Relaxed structures from a DFT study of Rh on Si's site in Si (Fd-3m)

They can include metastable forms and reference structures, such as a clean host or a free molecule. Learned potentials proposed many of the starting structures, and made any amorphous part.

A periodic cell (RhSi255, net moment 1 μB), relaxed in r2SCAN:
256
Lattice="-10.8885 10.8885 10.8885 10.8885 -10.8885 10.8885 10.8885 10.8885 -10.8885" pbc="T T T"
Si 9.529 9.529 -9.53
Si 10.893 8.171 -8.168
Si 8.167 10.889 -8.167
Si 9.537 6.816 -6.802
Si 6.807 9.529 -6.804
Si 10.892 5.448 -5.441
Si 5.449 5.451 -5.443
Si 8.169 8.17 -5.441
Si 5.447 10.889 -5.442
Si 4.087 4.091 -4.08
Si 9.531 4.086 -4.08
Si 14.973 4.085 -4.079
Si 6.808 6.81 -4.08
Si 12.251 6.807 -4.077
Si 4.085 9.528 -4.081
Si 9.528 9.53 -4.077
Si 6.806 12.251 -4.079
Si 5.445 2.723 -2.722
Si 10.889 2.724 -2.718
Si 2.721 5.447 -2.722
Si 8.167 5.445 -2.719
Si 13.612 5.448 -2.713
Si 5.446 8.167 -2.718
Si 10.89 8.168 -2.715
Si 2.722 10.889 -2.722
Si 8.169 10.89 -2.713
Si 5.442 13.615 -2.724
Si 4.083 1.361 -1.363
Si 9.528 1.359 -1.36
Si 6.805 4.083 -1.36
Si 12.25 4.086 -1.354
Si 4.081 6.807 -1.36
Si 9.527 6.806 -1.356
Si 1.36 9.527 -1.361
Si 6.807 9.528 -1.354
Si 4.082 12.252 -1.363
Si 10.888 -0.001 0.001
Si 2.72 2.72 -0.003
Si 8.164 2.717 -0.001
Si 13.612 2.721 0.001
Si 5.439 5.442 -0.001
Si 10.883 5.447 0.009
Si 2.72 8.167 0.001
Si 8.168 8.162 0.009
Si 0 10.888 0.001
Si 5.443 10.891 0.001
Si 2.721 13.617 -0.007
Si 0.001 16.335 -0.003
Si 1.359 1.359 1.359
Si 6.801 1.357 1.36
Si 12.25 1.36 1.362
Si 17.697 1.361 1.358
Si 4.078 4.08 1.36
Si 9.522 4.076 1.362
Si 14.97 4.082 1.363
Si 1.36 6.8 1.358
Si 6.798 6.8 1.362
Si 12.239 6.812 1.388
Si -1.36 9.526 1.362
Si 4.081 9.529 1.362
Si 9.534 9.517 1.388
Si 6.804 12.249 1.363
Si 1.361 12.254 1.358
Si -1.357 14.975 1.36
Si 4.083 14.975 1.358
Si 1.362 17.696 1.359
Si 5.442 -2.723 2.721
Si 10.884 -2.722 2.721
Si 16.335 -2.72 2.722
Si 2.717 -0.005 2.72
Si 8.163 -0.002 2.722
Si 13.614 0 2.721
Si -0.001 2.721 2.721
Si 5.427 2.705 2.721
Si 10.887 2.719 2.723
Si 16.333 2.722 2.721
Si -2.722 5.443 2.721
Si 2.719 5.441 2.722
Si 8.128 5.406 2.717
Si 13.606 5.442 2.723
Si -0.001 8.163 2.721
Si 5.44 8.165 2.723
Si -2.719 10.89 2.723
Si 2.721 10.892 2.721
Si 8.164 10.885 2.723
Si 0.002 13.613 2.722
Si 5.443 13.612 2.721
Si -2.706 16.349 2.721
Si 2.722 16.334 2.721
Si 10.83 8.108 2.789
Si 9.524 -4.083 4.084
Si 14.973 -4.08 4.083
Si 1.36 -1.361 4.086
Si 6.802 -1.363 4.084
Si 12.249 -1.361 4.082
Si -1.366 1.365 4.084
Si 4.072 1.351 4.086
Si 9.525 1.358 4.083
Si 14.974 1.361 4.084
Si 1.359 4.08 4.084
Si 6.779 4.058 4.087
Si 12.246 4.081 4.084
Si 9.469 6.748 4.094
Si -1.361 6.802 4.084
Si 4.08 6.803 4.083
Si -4.081 9.531 4.084
Si 1.36 9.527 4.082
Si 6.802 9.524 4.084
Si -1.359 12.252 4.083
Si 4.082 12.252 4.084
Si -4.058 14.997 4.087
Si 1.362 14.974 4.084
Si 10.888 -5.443 5.442
Si 2.724 -2.724 5.448
Si 8.163 -2.723 5.447
Si 13.611 -2.721 5.445
Si -0.003 0.002 5.448
Si 5.44 -0.004 5.447
Si 10.887 -0.001 5.445
Si -2.73 2.729 5.446
Si 2.718 2.718 5.447
Si 8.161 2.715 5.445
Si 13.61 2.721 5.442
Si -0.001 5.441 5.447
Si 5.437 5.439 5.445
Si 10.878 5.433 5.445
Si -2.722 8.167 5.442
Si 2.721 8.165 5.445
Si 8.155 8.156 5.445
Si -5.434 10.899 5.445
Si 0 10.889 5.445
Si 5.443 10.888 5.442
Si -2.716 13.616 5.446
Si 2.722 13.614 5.447
Si 6.803 -4.085 6.81
Si 12.248 -4.082 6.804
Si 4.081 -1.363 6.812
Si 9.525 -1.362 6.807
Si 1.358 1.36 6.812
Si 6.801 1.357 6.809
Si 12.25 1.36 6.804
Si -1.363 4.082 6.81
Si 4.078 4.08 6.809
Si 9.522 4.075 6.809
Si 14.967 4.089 6.8
Si -4.09 6.809 6.8
Si 1.36 6.803 6.807
Si 6.796 6.801 6.809
Si 12.237 6.828 6.772
Si -1.361 9.527 6.804
Si 4.082 9.528 6.804
Si 9.55 9.516 6.772
Si 6.811 12.245 6.8
Si -4.076 12.254 6.809
Si 1.361 12.251 6.807
Si 13.604 5.46 8.146
Si -5.461 8.172 8.145
Si 8.181 10.883 8.146
Si 8.168 -5.449 8.164
Si 5.44 -2.724 8.175
Si 10.888 -2.722 8.167
Si 2.72 -0.002 8.174
Si 8.164 -0.001 8.171
Si -0.003 2.719 8.175
Si 5.443 2.721 8.169
Si 10.888 2.719 8.167
Si -2.728 5.446 8.164
Si 2.721 5.442 8.171
Si 8.164 5.443 8.166
Si -0.001 8.166 8.167
Si 5.44 8.166 8.167
Si 10.885 8.164 8.16
Si -2.72 10.888 8.167
Si 2.722 10.889 8.167
Si 5.448 13.609 8.164
Si 6.805 -6.806 9.527
Si 12.25 -6.815 9.516
Si 4.076 -4.077 9.545
Si 9.527 -4.086 9.526
Si 1.36 -1.361 9.54
Si 6.802 -1.362 9.534
Si -1.355 1.354 9.545
Si 4.082 1.361 9.533
Si 9.529 1.36 9.529
Si -4.084 4.083 9.527
Si 1.359 4.081 9.534
Si 6.805 4.083 9.529
Si 12.248 4.092 9.516
Si -6.811 6.81 9.515
Si -1.364 6.806 9.526
Si 4.081 6.807 9.529
Si 9.527 6.805 9.525
Si -4.093 9.528 9.516
Si 1.36 9.527 9.528
Si 6.814 9.526 9.516
Si 4.085 12.249 9.526
Si 8.169 -8.17 10.881
Si 10.888 -5.451 10.882
Si 5.443 -5.444 10.892
Si 2.713 -2.714 10.915
Si 8.167 -2.724 10.889
Si 0.008 -0.008 10.915
Si 5.441 0.005 10.898
Si -2.722 2.722 10.892
Si 2.726 2.72 10.897
Si 8.171 2.724 10.887
Si -5.448 5.448 10.881
Si -0.003 5.445 10.889
Si 5.446 5.449 10.887
Si -8.168 8.168 10.882
Si -2.73 8.167 10.882
Si 2.721 8.167 10.89
Si 8.168 8.168 10.885
Si -5.447 10.887 10.885
Si 5.451 10.888 10.882
Si 9.527 -6.809 12.246
Si -4.087 6.805 12.246
Si 6.808 6.81 12.249
Si -6.808 9.525 12.247
Si -1.366 9.527 12.246
Si 4.087 9.528 12.246
Si 6.805 -4.083 12.252
Si 4.076 -1.351 12.276
Si 1.371 1.354 12.276
Si 6.811 1.366 12.251
Si -1.361 4.084 12.252
Si 4.087 4.09 12.251
Si 1.359 6.807 12.25
Si 5.446 -2.718 13.611
Si 0.003 2.724 13.611
Si 5.482 2.76 13.605
Si -2.724 5.445 13.609
Si 2.723 5.448 13.611
Si 2.78 0.059 13.676
Rh 1.361 -1.361 14.835
Si 6.794 -6.794 14.97
Si 4.051 -4.052 14.961
Si -1.33 1.329 14.961
Si 4.14 1.419 14.982
Si -4.073 4.072 14.97
Si 1.364 4.086 14.972
Si -6.802 6.801 14.973
Si 5.424 -5.424 16.329
Si 2.642 -2.643 16.263
Si 0.079 -0.08 16.263
Si -2.703 2.702 16.329
Si 2.732 2.733 16.333
Si -5.438 5.437 16.334
Si 4.059 -1.349 17.66
Si 1.372 1.337 17.66
Si -1.357 4.077 17.689
Si 2.724 0.003 19.049
Si 0.005 2.706 19.034
Si 1.36 -1.361 20.407
Si -1.357 1.356 20.404
Si 0.001 -0.002 21.771

A periodic cell (RhSi255, charge -1), relaxed in r2SCAN:
256
Lattice="-10.8885 10.8885 10.8885 10.8885 -10.8885 10.8885 10.8885 10.8885 -10.8885" pbc="T T T"
Si 9.53 9.529 -9.526
Si 8.166 10.888 -8.166
Si 6.805 9.527 -6.805
Si 12.248 9.521 -6.805
Si 6.805 14.967 -6.806
Si 8.164 8.162 -5.443
Si 13.612 8.161 -5.443
Si 5.445 10.888 -5.443
Si 5.448 16.32 -5.439
Si 14.974 4.093 -4.073
Si 6.801 6.797 -4.086
Si 12.246 6.804 -4.081
Si 4.088 9.525 -4.077
Si 9.528 9.524 -4.083
Si 6.81 12.247 -4.082
Si 4.084 14.961 -4.074
Si 8.167 5.445 -2.721
Si 13.611 5.461 -2.705
Si 5.455 8.165 -2.716
Si 10.895 8.172 -2.719
Si 2.724 10.885 -2.716
Si 8.176 10.891 -2.721
Si 5.448 13.604 -2.718
Si 2.724 16.28 -2.669
Si 6.801 4.08 -1.37
Si 12.246 4.085 -1.362
Si 4.085 6.795 -1.371
Si 9.535 6.807 -1.359
Si 1.358 9.526 -1.358
Si 6.826 9.524 -1.353
Si 4.089 12.242 -1.353
Si 4.084 17.684 -1.35
Si 1.358 14.935 -1.325
Si 0.001 0.002 0.001
Si 5.441 0.002 0.001
Si 16.333 0.001 -0.001
Si 2.724 2.727 -0.001
Si 8.164 2.723 -0.004
Si 13.612 2.723 -0.005
Si 5.455 5.45 -0.002
Si 10.895 5.448 0.006
Si 2.724 8.161 -0.005
Si 8.207 8.184 0.018
Si 5.458 10.885 0.004
Si 2.726 13.587 0.023
Si -0.003 16.324 0.01
Si 2.721 19.051 0.004
Si 4.082 -1.362 1.362
Si 9.53 -1.36 1.363
Si 14.97 -1.36 1.361
Si 1.36 1.367 1.361
Si 6.805 1.362 1.36
Si 12.248 1.361 1.355
Si 17.693 1.362 1.361
Si 4.088 4.089 1.359
Si 9.528 4.083 1.358
Si 14.967 4.085 1.362
Si 1.358 6.809 1.36
Si 6.826 6.813 1.358
Si 12.249 6.811 1.372
Si 4.09 9.525 1.358
Si 9.593 9.545 1.379
Si 1.356 12.238 1.372
Si 6.823 12.246 1.365
Si 4.089 14.964 1.369
Si 1.361 17.688 1.365
Si 5.445 -2.724 2.723
Si 10.89 -2.721 2.725
Si 16.33 -2.722 2.724
Si 2.718 0 2.722
Si 8.166 0 2.722
Si 13.607 0 2.722
Si -0.005 2.73 2.72
Si 5.445 2.724 2.722
Si 10.89 2.721 2.72
Si 16.33 2.722 2.72
Si 2.724 5.45 2.719
Si 8.176 5.445 2.725
Si 13.611 5.445 2.729
Si -0.007 8.171 2.718
Si 5.458 8.17 2.719
Si 2.727 10.888 2.722
Si 8.198 10.888 2.722
Si -0.007 13.606 2.727
Si 5.458 13.607 2.726
Si 2.724 16.327 2.726
Si -0.005 19.047 2.724
Si 10.94 8.179 2.767
Si 9.528 -4.083 4.087
Si 6.805 -1.362 4.084
Si 12.248 -1.361 4.089
Si -1.359 1.36 4.082
Si 4.082 1.361 4.082
Si 9.53 1.36 4.082
Si 14.97 1.36 4.084
Si 1.361 4.088 4.079
Si 6.81 4.084 4.08
Si 12.25 4.08 4.086
Si -1.37 6.81 4.079
Si 4.089 6.813 4.076
Si 9.541 6.808 4.087
Si 14.972 6.794 4.104
Si 1.356 9.538 4.072
Si 6.823 9.531 4.08
Si -1.378 12.247 4.08
Si 4.09 12.252 4.086
Si 1.358 14.968 4.085
Si -1.372 17.683 4.082
Si 8.164 -2.723 5.449
Si 13.612 -2.723 5.45
Si 0.001 -0.002 5.444
Si 5.441 -0.002 5.444
Si -2.722 2.72 5.44
Si 2.721 2.726 5.441
Si 8.167 2.717 5.442
Si 13.609 2.718 5.448
Si 5.448 5.449 5.438
Si -0.003 5.452 5.435
Si -2.732 8.169 5.441
Si 2.726 8.189 5.421
Si 8.176 8.164 5.446
Si -0.007 10.893 5.44
Si 5.458 10.892 5.441
Si -2.747 13.604 5.437
Si 2.725 13.616 5.45
Si -0.006 16.328 5.446
Si 10.883 -0.002 5.452
Si 10.887 5.432 5.455
Si 13.618 8.046 5.565
Si 6.801 -4.08 6.814
Si 12.246 -4.085 6.807
Si 4.079 -1.36 6.807
Si 9.516 -1.36 6.816
Si 1.361 1.363 6.802
Si 6.805 1.36 6.801
Si 12.249 1.357 6.811
Si -1.364 4.087 6.796
Si 4.084 4.092 6.795
Si 9.524 4.074 6.809
Si -4.085 6.803 6.808
Si 1.358 6.842 6.769
Si 6.809 6.807 6.804
Si -6.805 9.507 6.817
Si -1.37 9.531 6.801
Si 4.089 9.535 6.798
Si 9.541 9.524 6.803
Si -4.122 12.233 6.777
Si 1.358 12.251 6.802
Si 6.826 12.253 6.797
Si -1.376 14.965 6.799
Si 12.239 6.726 6.885
Si 13.611 -5.461 8.15
Si 2.724 5.497 8.113
Si 8.167 -5.446 8.165
Si 5.436 -2.717 8.178
Si 10.883 -2.724 8.171
Si 2.723 0.007 8.167
Si 8.146 -0.003 8.182
Si -0.002 2.733 8.154
Si 5.448 2.727 8.154
Si 10.885 2.713 8.175
Si -2.721 5.445 8.166
Si 8.167 5.443 8.168
Si -5.441 8.162 8.179
Si -0.003 8.176 8.158
Si 5.448 8.173 8.162
Si 10.887 8.156 8.179
Si -8.166 10.882 8.166
Si -2.743 10.891 8.151
Si 2.724 10.892 8.161
Si 8.176 10.886 8.165
Si -5.452 13.605 8.155
Si -0.006 13.612 8.162
Si 5.455 13.612 8.161
Si 1.351 4.163 9.448
Si 9.528 -9.524 9.528
Si 6.801 -6.797 9.531
Si 12.246 -6.804 9.526
Si 9.513 -4.076 9.534
Si 1.361 -1.351 9.534
Si -1.348 1.364 9.53
Si 4.084 1.381 9.516
Si 9.518 1.357 9.532
Si -4.08 4.081 9.529
Si 6.804 4.085 9.526
Si -1.364 6.815 9.524
Si 4.084 6.816 9.518
Si 9.524 6.802 9.537
Si -9.527 9.525 9.531
Si -4.083 9.528 9.532
Si 1.361 9.531 9.522
Si 6.81 9.53 9.527
Si -6.81 12.249 9.526
Si -1.372 12.248 9.517
Si 4.088 12.252 9.522
Si 4.07 -4.05 9.561
Si 6.766 -1.345 9.556
Si 2.729 2.843 10.768
Si 8.164 -8.162 10.888
Si 5.436 -5.433 10.894
Si 10.883 -5.44 10.887
Si 2.715 -2.668 10.943
Si 8.141 -2.715 10.896
Si 0.052 0.044 10.901
Si 5.378 0.005 10.933
Si 10.881 -0.004 10.893
Si -2.713 2.724 10.887
Si 8.157 2.719 10.892
Si -5.44 5.44 10.896
Si -0.002 5.456 10.878
Si 5.448 5.457 10.884
Si -2.722 8.171 10.891
Si 2.721 8.17 10.885
Si 8.167 8.168 10.894
Si -0.005 10.89 10.881
Si 1.499 1.477 12.133
Si 6.782 1.366 12.245
Si -1.347 4.08 12.247
Si 4.084 4.095 12.23
Si 1.361 6.808 12.248
Si 9.516 -6.794 12.251
Si 6.766 -4.055 12.266
Si 9.511 -1.358 12.253
Si 9.518 4.078 12.254
Si -4.079 6.804 12.253
Si 6.805 6.81 12.25
Si 3.948 -1.22 12.391
Si 8.146 -5.429 13.608
Si 5.378 -2.677 13.615
Rh 2.443 0 13.611
Si 8.141 0 13.611
Si 0.052 2.709 13.566
Si 5.378 2.678 13.606
Si -2.713 5.443 13.608
Si 2.723 5.443 13.604
Si 8.146 5.429 13.614
Si 3.948 1.22 14.831
Si 6.782 -1.366 14.977
Si -1.296 1.343 14.954
Si -4.063 4.075 14.975
Si 1.361 4.077 14.962
Si 6.766 4.055 14.956
Si -6.8 6.799 14.974
Si 4.079 6.803 14.971
Si 1.498 -1.478 15.089
Si 0.052 -0.044 16.321
Si 5.378 -0.005 16.289
Si -2.681 2.705 16.315
Si 2.715 2.668 16.279
Si -5.434 5.439 16.335
Si 0.007 5.441 16.328
Si 5.436 5.433 16.327
Si 1.361 1.351 17.688
Si 4.07 4.05 17.661
Si -1.353 4.082 17.693
Si 0.007 2.717 19.052
